Relaxed point defects in TaZr2C2 (Pmmm)

Each is one defect in a periodic cell, named by the atoms that it adds and removes. Nearby atoms may have rearranged, and its site needn't be the most stable one. Unless it was free, the lattice is the bulk crystal's, which may come from another functional.

One C vacancy (C23Ta12Zr24), relaxed in r2SCAN:
59
Lattice="3.2857 0 -8.9603 9.8572 0 0 0 -9.8843 -4.4802" pbc="T T T"
C 3.282 -9.877 -11.209
C 6.57 -9.874 -11.215
C 9.859 -9.877 -11.192
Zr 4.924 -8.299 -11.192
Zr 8.21 -8.328 -11.204
Zr 11.504 -8.331 -11.186
Ta 11.494 -4.931 -11.187
Ta 6.576 -9.876 -8.971
C 4.934 -8.31 -9.009
C 8.214 -8.299 -8.96
Zr 3.285 -6.577 -8.958
Zr 9.853 -6.572 -8.971
C 4.929 -4.944 -8.966
C 8.217 -4.947 -8.96
C 11.498 -4.945 -8.955
Zr 3.291 -3.322 -8.962
Zr 9.858 -3.298 -8.968
C 8.188 -1.57 -8.963
C 11.527 -1.572 -8.954
C 4.927 -1.543 -8.96
Ta 6.682 -0.098 -8.962
Ta 13.032 -0.1 -8.955
Ta 9.854 -9.877 -8.948
C 11.496 -8.307 -8.909
Zr 6.577 -6.575 -8.947
Zr 6.565 -3.319 -8.949
C 3.284 -9.876 -6.709
C 6.571 -9.88 -6.729
C 9.862 -9.872 -6.703
Zr 1.646 -8.298 -6.727
Zr 4.923 -8.333 -6.734
Zr 8.22 -8.329 -6.715
Ta 1.641 -4.955 -6.702
Ta 4.929 -4.941 -6.731
Ta 8.218 -4.926 -6.726
Zr 8.238 -1.571 -6.705
Zr 11.478 -1.577 -6.701
Zr 4.925 -1.544 -6.733
Ta 6.57 -9.864 -4.481
C 4.902 -8.293 -4.488
C 8.241 -8.292 -4.47
Zr 6.573 -6.587 -4.483
Zr 3.352 -6.515 -4.481
Zr 9.791 -6.517 -4.476
C 1.644 -4.972 -4.481
C 4.939 -4.939 -4.483
C 8.204 -4.938 -4.476
Zr 3.276 -3.294 -4.479
Zr 6.569 -3.303 -4.497
Zr 9.869 -3.295 -4.462
C 1.647 -1.569 -4.469
C 4.925 -1.577 -4.489
C 8.213 -1.574 -4.479
Ta 3.283 -0.014 -4.479
Ta 1.644 -4.971 -2.256
Zr 4.947 -1.576 -2.259
Zr 8.195 -1.571 -2.254
Ta 4.933 -4.923 -2.234
Zr 1.645 -1.546 -2.224
